Relaxed structures from a DFT study of an N dangling bond (backed by two Si) near the interface of Si3N4 on Si(001)

They can include metastable forms and reference structures, such as a clean host or a free molecule. Learned potentials proposed many of the starting structures, and made any amorphous part.

A reaction's end (H18N72Si163, charge +1, net moment 1 μB), relaxed in HSE06:
253
Lattice="11.5491 0 0 0 11.5491 0 0.5542 0.4135 28.1478" pbc="T T T"
N 6.874 3.53 0.039
Si 6.557 8.941 0.022
N 11.422 4.998 0.121
N 6.556 10.629 0.125
H 0.087 5.979 0.248
N 4.047 3.933 0.469
N 4.157 0.215 0.576
Si 9.713 0.442 0.797
Si 9.928 4.543 0.977
Si 9.716 8.469 0.952
Si 2.493 3.452 1.141
Si 5.647 3.796 1.212
Si 2.55 11.518 1.234
Si 2.822 7.719 1.35
Si 5.644 11.403 1.408
Si 5.217 7.83 1.552
Si 9.962 2.356 2.226
Si 2.131 5.654 2.352
Si 9.774 6.385 2.376
Si 5.889 5.803 2.512
Si 9.634 10.19 2.492
Si 5.992 1.91 2.578
Si 2.168 9.634 2.589
Si 2.271 1.803 2.712
Si 5.717 9.669 2.936
Si 8.035 2.154 3.73
Si 0.188 6.046 3.7
Si 0.203 2.142 3.79
Si 7.879 6.046 3.773
Si 0.099 9.879 3.771
Si 3.971 5.765 3.891
Si 7.823 9.848 3.958
Si 4.15 1.926 4.059
Si 3.841 9.739 4.228
Si 0.18 4.105 5.117
Si 7.929 4.075 5.121
Si 0.168 7.92 5.146
Si 0.163 0.221 5.2
Si 7.896 0.268 5.234
Si 7.855 7.881 5.246
Si 4.048 3.922 5.31
Si 3.957 7.692 5.32
Si 4.007 0.12 5.506
Si 9.827 4.054 6.522
Si 9.809 0.177 6.607
Si 2.063 4.028 6.567
Si 6.024 4.028 6.565
Si 2.022 7.849 6.612
Si 5.933 7.838 6.603
Si 9.809 7.858 6.556
Si 2.01 0.203 6.692
Si 6.016 0.184 6.691
Si 9.81 2.147 7.923
Si 9.811 5.946 7.94
Si 5.977 2.143 7.985
Si 2.037 2.152 7.991
Si 2.056 5.931 7.96
Si 5.967 5.927 7.963
Si 2.069 9.769 7.977
Si 5.973 9.754 7.979
Si 9.807 9.768 7.956
Si 7.909 2.149 9.321
Si 4.008 2.154 9.296
Si 7.888 5.948 9.315
Si 11.71 5.935 9.338
Si 4.009 5.958 9.286
Si 7.886 9.736 9.343
Si 4.02 9.771 9.307
Si 11.684 2.151 9.352
Si 11.715 9.743 9.354
Si 4.016 0.183 10.593
Si 7.889 0.181 10.604
Si 11.717 0.175 10.626
Si 3.997 4.069 10.679
Si 7.877 4.063 10.716
Si 11.716 4.061 10.741
Si 4.014 7.846 10.699
Si 7.871 7.818 10.742
Si 11.729 7.819 10.748
Si 5.947 0.221 11.922
Si 2.104 0.203 11.956
Si 5.912 4.087 12.043
Si 9.798 11.671 11.966
Si 2.11 4.081 12.095
Si 9.796 4.075 12.091
Si 2.121 7.828 12.123
Si 5.916 7.825 12.101
Si 9.797 7.783 12.109
Si 2.145 2.103 13.346
Si 5.879 2.125 13.309
Si 9.806 2.06 13.263
Si 2.072 9.855 13.327
Si 5.977 9.866 13.275
Si 9.796 9.759 13.352
Si 2.141 5.93 13.6
Si 5.881 5.911 13.56
Si 9.802 5.918 13.594
Si 7.851 2.023 14.527
Si 11.729 2.025 14.591
Si 4.046 10.018 14.572
Si 7.861 9.739 14.679
Si 11.708 9.777 14.713
Si 4.023 2.192 14.789
Si 7.81 5.845 14.922
Si 11.764 5.924 14.986
Si 4.025 5.918 15.116
Si 7.854 11.723 15.919
Si 4.12 8.214 15.969
Si 11.642 11.727 16.014
Si 4.016 0.278 16.121
Si 7.868 3.739 16.078
Si 11.72 3.79 16.095
Si 7.777 7.869 16.146
Si 11.84 7.979 16.243
Si 3.998 3.803 16.57
H 9.617 9.807 17.119
Si 9.689 0.679 17.28
Si 9.8 3.15 17.283
Si 9.746 8.317 17.307
Si 2.36 8.681 17.395
Si 6.032 11.703 17.39
Si 1.993 11.787 17.398
Si 5.905 8.53 17.462
Si 6.175 3.211 17.649
Si 1.81 3.305 17.733
N 6.084 10.132 18.166
N 2.109 10.246 18.249
N 6.282 1.55 18.456
N 1.63 1.639 18.472
N 2.771 7.432 18.541
N 5.648 7.376 18.732
H 6.378 6.676 18.808
N 9.811 3.99 18.868
N 6.654 4.329 18.942
N 1.342 4.52 18.939
H 11.589 7.192 18.882
H 6.804 10.093 18.895
N 4.022 5.095 19.43
Si 4.176 6.829 19.407
N 11.142 9.884 19.431
Si 9.942 11.149 19.396
Si 1.359 7.333 19.534
Si 9.833 8.713 19.617
Si 8.233 4.064 19.669
Si 11.337 4.241 19.757
Si 1.253 10.148 19.788
Si 0.794 1.364 20.044
N 8.767 10.074 20.121
N 10.685 0.867 20.209
Si 6.423 1.694 20.219
Si 5.375 4.3 20.188
Si 2.477 4.893 20.261
H 10.066 1.644 20.411
N 1.642 8.73 20.543
N 7.832 2.623 20.612
N 5.112 2.705 20.702
N 0.516 2.921 20.655
N 1.747 6.331 20.811
N 1.607 11.534 20.799
H 4.01 10.242 20.885
N 9.309 7.762 20.986
N 8.402 5.048 21.081
H 6.137 8.66 21.058
N 4.158 7.167 21.179
N 10.956 5.059 21.265
N 6.003 0.569 21.507
Si 2.582 7.719 21.526
H 6.529 5.786 21.599
Si 8.364 9.218 21.598
N 5.787 5.103 21.66
Si 9.604 6.149 21.682
N 6.639 9.233 21.732
N 3.099 4.375 21.809
N 4.003 10.403 21.892
Si 11.257 3.482 22.041
Si 8.314 3.589 21.99
Si 4.893 1.794 22.158
Si 4.29 5.699 22.207
Si 2.663 11.477 22.227
Si 5.714 10.58 22.292
N 3.179 1.577 22.36
N 9.793 2.767 22.373
H 11.604 8.736 22.475
Si 2.512 3.107 22.831
H 11.026 11.574 22.809
N 11.314 7.953 23.046
N 2.416 8.075 23.112
N 0.829 3.046 23.215
N 8.98 9.541 23.228
N 9.286 6.419 23.414
N 8.01 3.807 23.701
N 5.447 2.026 23.818
Si 9.824 8.082 23.821
N 2.097 10.842 23.798
N 10.894 11.531 23.817
N 8.231 0.943 23.867
Si 9.118 2.411 23.898
N 4.226 5.94 23.914
Si 1.113 7.423 23.934
N 6.065 10.819 24.004
N 1.371 5.784 24.106
Si 9.235 11.078 24.18
H 4.428 7.925 24.251
Si 2.667 9.253 24.305
Si 6.596 0.877 24.445
N 3.086 3.519 24.375
H 0.611 5.271 24.539
Si 8.398 5.324 24.474
Si 2.838 5.193 24.748
N 4.299 8.831 24.692
Si 11.997 2.746 24.839
Si 0.804 11.542 24.77
N 7.046 6.287 24.893
Si 5.496 5.632 25.018
N 10.29 2.521 25.066
Si 4.47 2.784 25.067
N 1.406 8.44 25.317
Si 5.562 9.768 25.285
N 1.3 1.484 25.535
N 10.101 8.399 25.547
N 5.236 4.131 25.79
N 11.954 4.08 25.912
N 8.81 10.831 25.856
N 9.122 4.89 26.01
N 11.896 10.717 26.144
N 6.582 0.999 26.191
Si 10.311 3.726 26.247
Si 11.663 9.041 26.247
N 3.933 1.717 26.315
N 6.987 8.831 26.285
Si 8.823 9.22 26.348
Si 6.772 7.064 26.444
N 2.821 5.326 26.492
N 4.767 10.565 26.535
N 5.197 6.507 26.568
Si 2.315 1.709 26.937
Si 5.046 0.622 27
H 4.032 10.033 26.978
Si 8.005 11.928 27.031
Si 4.447 5.051 27.069
Si 1.429 4.561 27.165
H 10.238 3.251 27.633
Si 8.588 5.084 27.675
N 7.788 6.58 27.699
Si 12.001 11.069 27.82
N 9.036 1.311 27.912
N 2.075 3.171 27.943
N 11.601 9.249 28.018
N 2.035 11.881 28.002
H 7.761 2.975 28.123
H 8.387 7.312 28.067
H 2.993 8.314 28.07
N 8.842 8.995 28.059

A reaction's end (H18N72Si163, charge +1, net moment 1 μB), relaxed in HSE06:
253
Lattice="11.5491 0 0 0 11.5491 0 0.5542 0.4135 28.1478" pbc="T T T"
N 6.927 3.552 0.071
N 6.572 10.648 0.114
N 11.487 4.955 0.214
N 4.055 3.923 0.476
N 4.168 0.233 0.561
Si 9.734 0.438 0.792
Si 10.052 4.515 0.934
Si 9.732 8.468 0.925
Si 2.523 3.329 1.097
Si 5.663 3.8 1.218
H 2.265 6.537 1.246
Si 2.942 8.015 1.212
Si 2.564 11.515 1.207
Si 5.657 11.422 1.396
Si 5.285 7.852 1.541
Si 9.95 2.341 2.242
Si 9.724 6.402 2.337
Si 2.01 5.403 2.42
Si 5.863 5.802 2.504
Si 9.628 10.175 2.487
Si 6 1.914 2.579
Si 2.154 9.687 2.635
Si 2.268 1.757 2.73
Si 5.723 9.697 2.93
Si 8.034 2.139 3.742
Si 0.1 6.019 3.698
Si 0.189 2.114 3.792
Si 7.856 6.041 3.767
Si 11.618 9.865 3.785
Si 3.932 5.79 3.86
Si 7.825 9.843 3.962
Si 4.155 1.922 4.058
Si 3.859 9.742 4.24
Si 0.165 4.074 5.125
Si 7.914 4.068 5.116
Si 0.149 7.905 5.149
Si 0.162 0.207 5.216
Si 7.889 0.259 5.244
Si 7.843 7.878 5.245
Si 4.025 3.933 5.283
Si 3.933 7.697 5.319
Si 4.009 0.127 5.513
Si 9.806 4.048 6.526
Si 9.802 0.166 6.616
Si 2.054 4.023 6.566
Si 6.002 4.031 6.553
Si 2.009 7.829 6.617
Si 5.919 7.824 6.601
Si 9.793 7.846 6.561
Si 2.011 0.19 6.7
Si 6.013 0.175 6.703
Si 9.801 2.141 7.926
Si 9.802 5.938 7.946
Si 2.03 2.145 7.991
Si 5.965 2.147 7.98
Si 2.043 5.92 7.966
Si 5.956 5.921 7.963
Si 5.962 9.742 7.981
Si 2.057 9.754 7.98
Si 9.798 9.756 7.963
Si 4 2.148 9.298
Si 7.896 2.148 9.32
Si 4 5.948 9.291
Si 7.876 5.94 9.318
Si 11.702 5.925 9.345
Si 7.874 9.726 9.348
Si 4.01 9.758 9.311
Si 11.677 2.146 9.355
Si 11.708 9.734 9.36
Si 4.008 0.176 10.594
Si 7.88 0.177 10.602
Si 11.707 0.169 10.628
Si 3.99 4.063 10.686
Si 7.872 4.06 10.722
Si 11.708 4.055 10.749
Si 4.006 7.836 10.706
Si 7.863 7.809 10.748
Si 11.72 7.809 10.755
Si 5.94 0.215 11.923
Si 2.096 0.198 11.958
Si 5.907 4.08 12.048
Si 9.789 11.667 11.967
Si 2.104 4.074 12.101
Si 9.79 4.068 12.097
Si 2.112 7.823 12.128
Si 5.91 7.82 12.108
Si 9.789 7.777 12.114
Si 5.875 2.119 13.314
Si 9.8 2.054 13.268
Si 2.067 9.851 13.332
Si 5.97 9.864 13.28
Si 2.14 2.096 13.353
Si 9.788 9.755 13.356
Si 2.135 5.924 13.606
Si 5.875 5.905 13.567
Si 9.796 5.913 13.6
Si 7.849 2.017 14.53
Si 11.723 2.02 14.594
Si 4.04 10.017 14.574
Si 7.857 9.736 14.682
Si 11.702 9.776 14.714
Si 4.02 2.186 14.792
Si 7.807 5.842 14.927
Si 11.758 5.922 14.991
Si 4.021 5.916 15.12
Si 7.849 11.72 15.925
Si 4.116 8.214 15.973
Si 11.642 11.723 16.02
Si 4.012 0.275 16.129
Si 7.866 3.736 16.081
Si 11.718 3.787 16.098
Si 7.771 7.866 16.151
Si 11.84 7.978 16.246
Si 3.995 3.798 16.573
H 9.62 9.808 17.117
Si 9.687 0.678 17.28
Si 9.799 3.147 17.284
Si 9.744 8.317 17.303
Si 2.357 8.681 17.398
Si 6.03 11.7 17.39
Si 1.99 11.786 17.401
Si 5.902 8.529 17.465
Si 6.172 3.21 17.648
Si 1.81 3.304 17.734
N 6.08 10.13 18.172
N 2.112 10.245 18.256
N 1.629 1.64 18.478
N 6.282 1.55 18.456
N 2.768 7.434 18.549
N 5.646 7.375 18.737
H 6.373 6.67 18.805
N 9.813 3.987 18.872
N 6.654 4.331 18.943
N 1.342 4.518 18.942
H 11.585 7.193 18.889
H 6.812 10.092 18.889
N 4.021 5.095 19.435
Si 4.175 6.829 19.41
N 11.143 9.889 19.433
Si 9.943 11.154 19.395
Si 1.355 7.333 19.538
Si 9.835 8.718 19.61
Si 8.233 4.065 19.667
Si 11.338 4.24 19.759
Si 1.254 10.148 19.789
Si 0.794 1.367 20.047
N 8.767 10.078 20.117
N 10.685 0.869 20.218
Si 6.423 1.697 20.214
Si 5.376 4.303 20.189
Si 2.476 4.892 20.264
H 10.066 1.647 20.414
N 7.831 2.627 20.616
N 1.636 8.73 20.552
N 5.11 2.708 20.699
N 0.519 2.924 20.666
N 1.747 6.33 20.815
N 1.607 11.536 20.801
H 4.007 10.232 20.885
N 9.314 7.767 20.983
H 6.144 8.664 21.049
N 8.4 5.053 21.078
N 4.159 7.165 21.184
N 10.957 5.064 21.265
N 6.001 0.572 21.502
Si 2.583 7.716 21.525
H 6.523 5.79 21.602
Si 8.367 9.222 21.59
N 5.786 5.101 21.666
Si 9.604 6.153 21.673
N 6.642 9.234 21.73
N 3.096 4.377 21.816
N 4.004 10.403 21.89
Si 11.26 3.493 22.047
Si 8.313 3.596 21.989
Si 4.892 1.798 22.151
Si 4.288 5.698 22.214
Si 2.665 11.479 22.221
Si 5.717 10.583 22.281
N 3.179 1.58 22.366
N 9.794 2.78 22.377
H 11.623 8.713 22.447
Si 2.509 3.111 22.839
H 11.029 11.598 22.792
N 11.329 7.953 23.047
N 2.425 8.064 23.115
N 0.827 3.062 23.232
N 8.987 9.547 23.221
N 9.283 6.431 23.404
N 8.011 3.818 23.703
N 5.458 2.036 23.806
Si 9.835 8.089 23.807
N 2.1 10.84 23.792
N 10.897 11.546 23.8
N 8.238 0.953 23.855
Si 9.121 2.424 23.899
N 4.224 5.937 23.927
Si 1.121 7.419 23.94
N 6.074 10.825 23.994
N 1.366 5.781 24.135
Si 9.242 11.088 24.161
H 4.431 7.926 24.261
Si 2.673 9.253 24.295
Si 6.604 0.885 24.429
N 3.09 3.518 24.382
Si 8.399 5.34 24.463
H 0.61 5.283 24.592
N 4.305 8.836 24.693
Si 2.836 5.189 24.771
Si 0.803 11.541 24.754
Si 11.995 2.758 24.857
N 7.044 6.296 24.893
Si 5.498 5.63 25.023
N 10.284 2.536 25.078
Si 4.481 2.786 25.056
N 1.422 8.442 25.318
Si 5.576 9.772 25.27
N 1.3 1.479 25.523
N 10.115 8.399 25.535
N 5.25 4.125 25.797
N 8.822 10.84 25.84
N 11.953 4.074 25.957
N 9.129 4.922 26.001
N 11.891 10.715 26.13
N 6.602 1.01 26.179
Si 11.678 9.035 26.244
N 3.948 1.692 26.28
Si 10.305 3.745 26.257
N 7.002 8.837 26.275
Si 8.842 9.228 26.324
Si 6.78 7.067 26.443
N 2.827 5.313 26.51
N 4.805 10.56 26.541
N 5.208 6.502 26.587
Si 2.334 1.688 26.904
H 3.999 10.074 26.903
Si 5.07 0.625 26.984
Si 8.024 11.939 27.013
Si 4.447 5.043 27.07
Si 1.42 4.576 27.229
H 10.119 3.269 27.643
Si 8.613 5.114 27.664
N 7.801 6.599 27.707
Si 12.01 11.068 27.803
N 9.057 1.31 27.908
N 2.122 3.127 27.909
H 3.081 8.591 27.944
H 8.411 7.338 28.046
N 8.861 9.012 28.036
N 11.62 9.261 28.014
N 2.057 11.856 27.976
H 7.805 2.995 28.139
Si 7.136 9.378 28.136
